Relaxed surfaces of Ce2Rh2O7 (Fd-3m)

Miller indices refer to the conventional cell with roughly a = 10.2 Å. A slab's termination, or an adsorbate's site, needn't be the most stable one. Unless it was free, the lattice is the bulk crystal's, which may come from another functional.

A (111) slab (8 Ce, 28 O and 8 Rh atoms), relaxed in r2SCAN with the first 19 atoms held:
44
Lattice="7.2551 0 0 -3.6275 6.2831 0 0 0 25.9465" pbc="T T F"
O 5.441 1.047 10.567
Ce 0 0 11.307
Ce 3.628 0 11.307
Ce -1.814 3.142 11.307
Rh 1.814 3.142 11.307
O -1.814 5.236 12.048
O 0.227 2.225 12.233
O 3.401 2.225 12.233
O 1.814 4.974 12.233
O 3.854 0.131 13.714
O 7.028 0.131 13.714
O 5.441 2.88 13.714
Rh 0 2.094 14.269
Rh 3.628 2.094 14.269
Ce -1.814 5.236 14.269
Rh 1.814 5.236 14.269
O 1.814 1.309 14.824
O 0.227 4.058 14.824
O 3.401 4.058 14.824
O 0.279 2.255 7.957
O 3.348 2.255 7.957
O 1.814 4.914 7.957
Ce 5.441 1.047 8.242
Rh 1.814 1.115 8.477
Rh 0.059 4.155 8.477
Rh 3.569 4.155 8.477
O -1.814 3.35 8.933
O -3.447 6.179 8.933
O -0.181 6.179 8.933
O 1.814 1.314 10.413
O 0.231 4.055 10.413
O 3.396 4.055 10.413
O -0.264 1.942 16.266
O 3.892 1.942 16.266
O 1.814 5.541 16.266
O -1.814 5.236 16.409
Rh 5.441 1.047 17.17
Ce 1.814 1.044 17.261
Ce -0.003 4.19 17.261
Ce 3.63 4.19 17.261
O 3.651 0.014 18.043
O 7.231 0.014 18.043
O 1.814 3.142 17.996
O 5.441 3.114 18.043

A (110) slab (12 Ce, 42 O and 12 Rh atoms), relaxed in r2SCAN:
66
Lattice="7.2551 0 0 0 10.2602 0 0 0 26.4626" pbc="T T F"
Ce 1.814 3.481 7.868
O 3.722 3.708 8.223
O 7.161 3.708 8.223
O 0.386 6.378 8.376
O 3.241 6.378 8.376
Rh 1.814 7.443 8.642
O 1.814 9.34 8.726
O 1.814 1.554 9.444
O 5.441 9.048 9.529
O 5.441 1.414 9.598
Ce 3.681 0.099 9.723
Ce 7.202 0.099 9.723
Rh 3.658 5.097 9.768
Rh 7.225 5.097 9.768
O 1.814 4.316 9.935
O 5.441 5.9 9.873
O 3.887 3.725 11.255
O 6.996 3.725 11.255
O 0.223 6.344 11.303
O 3.405 6.344 11.303
Rh 1.814 7.584 11.344
Ce 5.441 7.633 11.269
Ce 1.814 2.52 11.42
Rh 5.441 2.454 11.46
O 0.297 8.951 11.495
O 3.33 8.951 11.495
O 3.849 1.195 11.702
O 7.034 1.195 11.702
O 1.814 0.869 13.231
O 5.441 3.412 13.231
O 1.814 3.829 13.231
Ce 3.659 5.091 13.231
Ce 7.224 5.091 13.231
O 5.441 6.408 13.231
O 1.814 6.84 13.231
O 5.441 9.204 13.231
Rh 0.019 10.15 13.231
Rh 3.609 10.15 13.231
O 3.849 1.195 14.761
O 7.034 1.195 14.761
Ce 1.814 2.52 15.043
Rh 5.441 2.454 15.002
O 0.297 8.951 14.967
O 3.33 8.951 14.967
Rh 1.814 7.584 15.118
O 3.887 3.725 15.207
O 6.996 3.725 15.207
O 0.223 6.344 15.16
O 3.405 6.344 15.16
Ce 5.441 7.633 15.194
O 1.814 4.316 16.527
O 5.441 5.9 16.589
Ce 3.681 0.099 16.74
Ce 7.202 0.099 16.74
Rh 3.658 5.097 16.694
Rh 7.225 5.097 16.694
O 5.441 1.414 16.864
O 5.441 9.048 16.934
O 1.814 1.554 17.019
O 1.814 9.34 17.737
Rh 1.814 7.443 17.821
O 0.386 6.378 18.086
O 3.241 6.378 18.086
O 3.722 3.708 18.24
O 7.161 3.708 18.24
Ce 1.814 3.481 18.595

A (331) slab (20 Ce, 70 O and 20 Rh atoms), relaxed in r2SCAN with the first 43 atoms held:
110
Lattice="7.2551 0 0 3.6275 15.812 0 0 0 27.7906" pbc="T T F"
Rh 3.628 4.993 11.689
Rh 7.255 4.993 11.689
Rh 5.441 12.899 11.689
Ce 9.069 12.899 11.689
O 1.814 4.057 11.909
O 3.854 11.703 12.204
O 7.028 11.703 12.204
O 5.441 1.56 12.498
O 1.814 1.248 12.571
O 3.401 9.206 12.792
O 7.482 9.206 12.792
Ce 0 0 12.866
Ce 3.628 0 12.866
O 3.401 6.606 12.939
O 7.482 6.606 12.939
Rh 1.814 7.906 12.866
Ce 5.441 7.906 12.866
O 5.441 14.252 13.233
O 9.069 14.564 13.16
O 3.854 4.109 13.527
O 7.028 4.109 13.527
O 9.069 11.755 13.822
Ce 1.814 2.913 14.042
Rh 5.441 2.913 14.042
Rh 3.628 10.819 14.042
Rh 7.255 10.819 14.042
O 5.441 9.883 14.263
O 3.854 1.716 14.557
O 7.028 1.716 14.557
O 5.441 7.074 14.925
O 1.814 7.386 14.852
O 3.854 15.032 15.146
O 7.028 15.032 15.146
Ce 3.628 5.825 15.219
Ce 7.255 5.825 15.219
Rh 5.441 13.732 15.219
Ce 9.069 13.732 15.219
O 3.854 12.431 15.293
O 7.028 12.431 15.293
O 1.814 4.577 15.514
O 5.441 4.265 15.587
O 3.401 9.935 15.881
O 7.482 9.935 15.881
O 5.441 5.539 7.827
O 1.814 5.573 7.822
Ce 3.619 4.32 8.338
Ce 7.263 4.32 8.338
O 1.814 2.975 8.42
O 5.441 2.884 8.468
O 3.587 8.387 8.942
O 7.296 8.387 8.942
O 1.814 0.02 9.27
Ce 5.441 7.201 9.284
Rh 1.814 7.139 9.368
Rh 3.62 15.044 9.563
Rh 7.262 15.044 9.563
O 9.069 14.225 9.708
O 3.357 5.944 9.893
O 7.525 5.944 9.893
O 5.441 11.385 10.147
O 9.069 11.254 10.212
Ce 1.814 2.067 10.39
Rh 5.441 2.133 10.46
O 3.855 3.395 10.453
O 7.027 3.395 10.453
Ce 3.616 10.023 10.531
Ce 7.266 10.023 10.531
O 3.868 0.849 10.597
O 7.015 0.849 10.597
O 9.069 8.426 10.894
O 5.441 8.76 10.873
O 3.868 14.096 11.233
O 7.014 14.096 11.233
O 5.441 5.925 11.412
O 1.814 1.787 16.177
Ce 5.441 8.904 16.328
Rh 3.61 0.874 16.398
Rh 7.273 0.874 16.398
Rh 9.069 8.761 16.393
O 9.069 15.784 16.603
O 3.398 7.574 16.866
O 7.484 7.574 16.866
O 5.441 13.224 17.189
O 9.069 13.028 17.319
Rh 5.441 3.735 17.424
O 3.82 5.027 17.396
O 7.062 5.027 17.396
O 3.886 2.518 17.533
O 6.997 2.518 17.533
Ce 1.814 3.63 17.682
O 9.069 10.102 17.938
O 5.441 10.406 17.935
Ce 3.62 11.77 17.911
Ce 7.262 11.77 17.911
O 3.958 15.802 18.152
O 6.925 15.802 18.152
O 5.441 7.595 18.454
Rh 3.557 6.677 18.586
Rh 7.325 6.677 18.586
Rh 5.441 14.605 18.551
Ce 9.069 14.869 18.661
O 1.814 5.774 18.766
O 3.611 13.547 19.176
O 7.271 13.547 19.176
O 3.297 8.147 19.85
O 7.586 8.147 19.85
Rh 9.069 9.426 19.763
O 3.639 10.646 19.841
O 7.244 10.646 19.841
Ce 5.441 9.302 19.917

A (211) slab (20 Ce, 70 O and 20 Rh atoms), relaxed in r2SCAN with the first 44 atoms held:
110
Lattice="7.2551 0 0 0 17.7712 0 0 0 26.0518" pbc="T T F"
Ce 1.814 5.924 11.062
Rh 5.441 5.924 11.062
O 5.441 12.588 11.062
Rh 1.814 14.809 11.062
Ce 5.441 14.809 11.062
O 5.441 17.031 11.062
O 1.814 3.517 11.324
O 1.814 16.846 11.324
O 3.854 4.998 11.979
O 7.028 4.998 11.979
O 3.854 9.441 11.979
O 7.028 9.441 11.979
Rh 0 2.962 12.11
Rh 3.628 2.962 12.11
Ce 0 11.847 12.11
Ce 3.628 11.847 12.11
O 0.227 0.926 12.241
O 3.401 0.926 12.241
O 0.227 14.254 12.241
O 3.401 14.254 12.241
O 5.441 2.407 12.895
O 5.441 6.849 12.895
Rh 1.814 0 13.157
Ce 5.441 0 13.157
O 1.814 6.664 13.157
Ce 1.814 8.886 13.157
Rh 5.441 8.886 13.157
O 1.814 11.107 13.157
O 5.441 10.922 13.419
O 5.441 15.365 13.419
O 0.227 3.517 14.073
O 3.401 3.517 14.073
O 0.227 16.846 14.073
O 3.401 16.846 14.073
Ce 0 5.924 14.204
Ce 3.628 5.924 14.204
Rh 0 14.809 14.204
Rh 3.628 14.809 14.204
O 3.854 8.33 14.335
O 7.028 8.33 14.335
O 3.854 12.773 14.335
O 7.028 12.773 14.335
O 1.814 0.926 14.989
O 1.814 14.254 14.989
O 0.315 12.241 7.715
O 3.312 12.241 7.715
O 3.644 3.85 7.838
O 7.239 3.85 7.838
Ce 3.771 6.149 8.094
Ce 7.112 6.149 8.094
O 0.184 8.077 8.076
O 3.444 8.077 8.076
Ce 5.441 11.557 8.751
Rh 0.291 13.872 8.76
Rh 3.337 13.872 8.76
O 5.441 13.865 8.775
O 1.814 0.886 8.935
O 5.441 0.852 8.877
Ce 1.814 3.103 8.88
O 1.814 5.5 8.865
Rh 5.441 3.036 8.979
Rh 1.814 11.921 9.041
O 5.441 5.027 9.259
O 5.441 9.473 9.437
O 0.201 15.537 9.828
O 3.427 15.537 9.828
O 0.279 10.882 9.904
O 3.349 10.882 9.904
Ce 0.008 0.152 10.02
Ce 3.62 0.152 10.02
Rh 3.629 8.86 10.044
Rh 7.254 8.86 10.044
O 3.882 2.512 10.128
O 7 2.512 10.128
O 3.872 6.861 10.249
O 7.011 6.861 10.249
O 1.814 8.281 10.796
O 1.814 12.733 10.987
O 5.441 0.788 15.195
Rh 5.441 11.865 15.246
Rh 1.814 2.907 15.293
O 5.441 5.335 15.281
Ce 5.441 3.034 15.519
O 1.814 9.412 15.452
Ce 1.814 11.769 15.493
O 1.814 4.934 15.63
O 3.918 10.819 16.025
O 6.965 10.819 16.025
O 0.316 6.893 16.239
O 3.311 6.893 16.239
Rh 3.694 8.889 16.153
Rh 7.188 8.889 16.153
O 3.727 15.322 16.179
O 7.155 15.322 16.179
Ce 0.021 0.047 16.307
Ce 3.606 0.047 16.307
O 0.165 2.209 16.416
O 3.462 2.209 16.416
O 5.441 13.021 16.791
O 5.441 8.397 16.874
Rh 5.441 14.824 16.859
Ce 1.814 14.777 17.237
Rh 1.814 6 17.322
O 5.441 16.993 17.296
O 5.441 4.021 17.437
O 1.814 12.784 17.399
O 1.814 16.974 17.406
Ce 5.441 6.02 17.589
O 0.348 5.712 18.422
O 3.279 5.712 18.422
